Relaxed crystal structures

TlV4O10 (C2/m), relaxed in r2SCAN:
{"group": "C2/m", "cell": {"a": 11.477, "b": 3.653, "c": 9.84, "beta": 100.47}, "sites": [["Tl", "2a", 0, 0, 0], ["V", "4i", 0.2947, 0, 0.6602], ["V", "4i", 0.4099, 0, 0.343], ["O", "4i", 0.1198, 0, 0.6272], ["O", "4i", 0.2412, 0, 0.3826], ["O", "4i", 0.3379, 0, 0.8234], ["O", "4i", 0.4004, 0, 0.179], ["O", "4i", 0.434, 0, 0.5958]]}

CaVO3 (Imma), relaxed in r2SCAN:
{"group": "Imma", "cell": {"a": 5.332, "b": 7.474, "c": 5.357}, "sites": [["Ca", "4e", 0, 0.25, 0.5081], ["V", "4a", 0, 0, 0], ["O", "4e", 0, 0.25, 0.0712], ["O", "8g", 0.25, -0.038, 0.25]]}

CaLaV2O6 (Imm2), relaxed in r2SCAN:
{"group": "Imm2", "cell": {"a": 5.431, "b": 7.61, "c": 5.475}, "sites": [["Ca", "2a", 0, 0, 0.508], ["La", "2b", 0, 0.5, 0.4949], ["V", "4d", 0, 0.2495, -0.0018], ["O", "2a", 0, 0, 0.0718], ["O", "2b", 0, 0.5, 0.9363], ["O", "8e", 0.253, 0.2875, 0.2449]]}

Ca2VO4 (Cmce), relaxed in r2SCAN:
{"group": "Cmce", "cell": {"a": 12.32, "b": 5.172, "c": 5.183}, "sites": [["Ca", "8d", 0.3483, 0, 0], ["V", "4a", 0, 0, 0], ["O", "8d", 0.1631, 0, 0], ["O", "8f", 0, 0.2939, 0.2004]]}

KLa2V3O9 (C2/m), relaxed in r2SCAN:
{"group": "C2/m", "cell": {"a": 9.385, "b": 5.505, "c": 6.681, "beta": 90.51}, "sites": [["K", "2a", 0, 0, 0], ["La", "4i", 0.3359, 0, 0.3329], ["V", "2c", 0, 0, 0.5], ["V", "4i", 0.3288, 0, 0.843], ["O", "2b", 0, 0.5, 0], ["O", "4e", 0.25, 0.25, 0], ["O", "4i", 0.161, 0, 0.666], ["O", "8j", 0.093, 0.2603, 0.3471]]}

CaAcV2O6 (Imm2), relaxed in r2SCAN:
{"group": "Imm2", "cell": {"a": 5.497, "b": 7.669, "c": 5.519}, "sites": [["Ca", "2a", 0, 0, 0.504], ["Ac", "2b", 0, 0.5, 0.4958], ["V", "4d", 0, 0.2501, -0.0053], ["O", "2a", 0, 0, 0.0572], ["O", "2b", 0, 0.5, 0.9555], ["O", "8e", 0.2563, 0.2779, 0.2383]]}

CaAcV2O6 (Pmn21), relaxed in r2SCAN:
{"group": "Pmn2_1", "cell": {"a": 7.8, "b": 5.465, "c": 5.473}, "sites": [["Ca", "2a", 0, 0.7743, 0.996], ["Ac", "2a", 0, 0.2617, 0.5026], ["V", "4b", 0.25, 0.7512, 0.5018], ["O", "2a", 0, 0.2359, 0.0422], ["O", "2a", 0, 0.7473, 0.4387], ["O", "4b", 0.7727, 0.0083, 0.7346], ["O", "4b", 0.7196, 0.4793, 0.2851]]}

CaAcV2O6 (Pmc21), relaxed in r2SCAN:
{"group": "Pmc2_1", "cell": {"a": 7.808, "b": 5.482, "c": 5.464}, "sites": [["Ca", "2a", 0, 0.7499, 0.028], ["Ac", "2b", 0.5, 0.7539, 0.9948], ["V", "4c", 0.2374, 0.2509, 0.0051], ["O", "2a", 0, 0.8154, 0.4908], ["O", "2b", 0.5, 0.7076, 0.5046], ["O", "4c", 0.218, 0.4783, 0.2643], ["O", "4c", 0.2727, 0.0202, 0.7425]]}
